Relaxed surfaces of AlSbO4 (I41md)

Miller indices refer to the conventional cell with roughly a = 6.4 Å, c = 6.0 Å. A slab's termination, or an adsorbate's site, needn't be the most stable one. Unless it was free, the lattice is the bulk crystal's, which may come from another functional.

A (100) slab (8 Al, 32 O and 8 Sb atoms), relaxed in r2SCAN:
48
Lattice="5.9517 0 0 0 6.4181 0 0 0 26.4562" pbc="T T F"
O 2.865 3.209 7.063
O 5.947 3.209 7.11
Al 1.454 3.209 8.195
Sb 4.388 3.209 8.174
O 1.389 1.223 8.312
O 4.467 1.164 8.277
O 1.389 5.195 8.312
O 4.467 5.254 8.277
Sb 2.888 0 8.536
Al 5.935 0 8.623
O 2.949 3.209 9.603
O 5.944 3.209 9.578
O 5.886 0 10.422
O 2.977 0 10.461
Al 2.99 3.209 11.493
Sb 5.872 3.209 11.518
O 4.397 1.925 11.62
O 1.501 1.976 11.589
O 1.501 4.442 11.589
O 4.397 4.493 11.62
Sb 1.413 0 11.74
Al 4.468 0 11.712
O 2.994 0 12.915
O 5.872 0 12.963
O 0.018 3.209 13.541
O 2.896 3.209 13.493
Al 1.492 3.209 14.744
Sb 4.389 3.209 14.716
O 1.421 1.284 14.837
O 1.421 5.134 14.837
Sb 2.896 0 14.938
O 4.476 1.233 14.867
O 4.476 5.185 14.867
Al 0.015 0 14.963
O 0.001 3.209 15.995
O 2.91 3.209 16.034
O 2.969 0 16.878
O 5.925 0 16.853
Al 2.96 3.209 17.833
Sb 5.864 3.209 17.92
O 4.365 1.986 18.144
O 4.365 4.432 18.144
O 1.491 2.045 18.18
O 1.491 4.373 18.18
Sb 1.412 0 18.282
Al 4.43 0 18.261
O 2.971 0 19.346
O 5.841 0 19.394

A (110) slab (6 Al, 24 O and 6 Sb atoms), relaxed in r2SCAN:
36
Lattice="5.4269 0 0 -2.1633 4.9771 0 0 0 27.4282" pbc="T T F"
O 2.996 1.755 7.055
O -0.797 4.088 7.051
Sb 2.679 0.125 7.986
Al 4.247 2.601 8.09
O 0.537 3.201 8.833
O 4.364 0.761 8.867
O 3.248 3.301 9.449
O 1.546 0.759 9.467
Al 5.396 0.015 10.299
Sb 1.645 2.569 10.315
O 0.046 1.729 11.157
O 1.704 4.304 11.205
O 2.768 1.731 11.723
O -1.012 4.304 11.686
Al 2.685 0.008 12.578
Sb -1.068 2.572 12.579
O 4.224 0.78 13.438
O 0.505 3.304 13.472
O 1.587 0.815 13.956
O 3.142 3.269 13.99
Sb 0.014 0.083 14.849
Al 1.604 2.497 14.85
O 0.07 1.816 15.743
O 1.687 4.22 15.705
O 2.786 1.816 16.224
O -1.036 4.217 16.271
Sb 2.726 0.08 17.113
Al 4.314 2.504 17.13
O 4.33 0.813 17.979
O 0.464 3.247 17.961
O 1.618 0.713 18.595
O 3.282 3.25 18.561
Al 5.328 0.113 19.338
Sb 1.597 2.614 19.442
O 0.285 1.599 20.377
O 1.914 4.243 20.373

A (310) slab (12 Al, 48 O and 12 Sb atoms), relaxed in r2SCAN with the first 32 atoms held:
72
Lattice="5.9517 0 0 -2.9759 10.1479 0 0 0 27.0549" pbc="T T F"
O 1.488 7.247 11.216
O -1.562 7.298 11.199
O -0.074 2.641 11.408
O 2.976 2.658 11.458
Sb -0.084 6.089 11.602
Al 2.976 6.089 11.602
O 2.976 9.519 11.746
O -0.074 9.536 11.797
O 1.488 4.93 11.988
O 4.39 4.88 12.005
Sb 1.403 3.044 12.617
Al 4.464 3.044 12.617
O 1.488 1.159 13.246
O 4.39 1.209 13.229
O 2.902 6.7 13.437
O 0 6.717 13.488
Al 2.976 0 13.632
Sb 5.867 0 13.632
O -0.074 3.447 13.826
O 2.976 3.431 13.776
O 1.414 8.939 14.035
O -1.488 8.989 14.018
Sb -1.572 7.104 14.647
Al 1.488 7.104 14.647
O -1.488 5.218 15.275
O 1.414 5.268 15.258
O 0 0.629 15.517
O 2.902 0.612 15.467
Al 0 4.059 15.661
Sb 2.891 4.059 15.661
O 0 7.49 15.805
O 2.902 7.507 15.856
O -1.502 9.249 6.963
O 1.353 9.299 7.009
O 2.869 4.641 7.35
O -0.005 4.68 7.402
Sb 2.893 8.274 7.503
Al -0.051 8.265 7.614
O -1.5 6.995 7.785
O 1.415 6.973 7.824
Al 1.461 5.131 8.372
Sb 4.384 5.089 8.385
O 4.478 3.037 9.025
O 1.368 3.114 9.05
O -0.095 8.747 9.398
O 2.971 8.76 9.434
Sb 2.886 2.074 9.602
Al -0.017 2.074 9.7
O -0.006 5.459 9.749
O 2.936 5.442 9.764
O 1.405 0.8 9.896
O 4.461 0.828 9.857
Al -1.5 9.088 10.593
Sb 1.404 9.105 10.588
O 4.468 2.951 16.027
O 1.398 2.892 16.057
Al 1.443 1.133 16.764
Sb 4.382 1.105 16.776
O -0.075 4.717 17.507
O 2.967 4.722 17.53
O -1.602 9.298 17.456
O 1.493 9.255 17.507
Sb -0.088 8.12 17.632
Al 2.946 8.079 17.562
O -0.022 1.41 17.844
O 2.864 1.43 17.873
O -1.594 6.994 18.278
O 1.468 7.027 18.313
Sb 1.387 5.056 18.822
Al 4.407 5.172 18.767
O -0.148 5.139 19.944
O 2.95 5.078 19.906
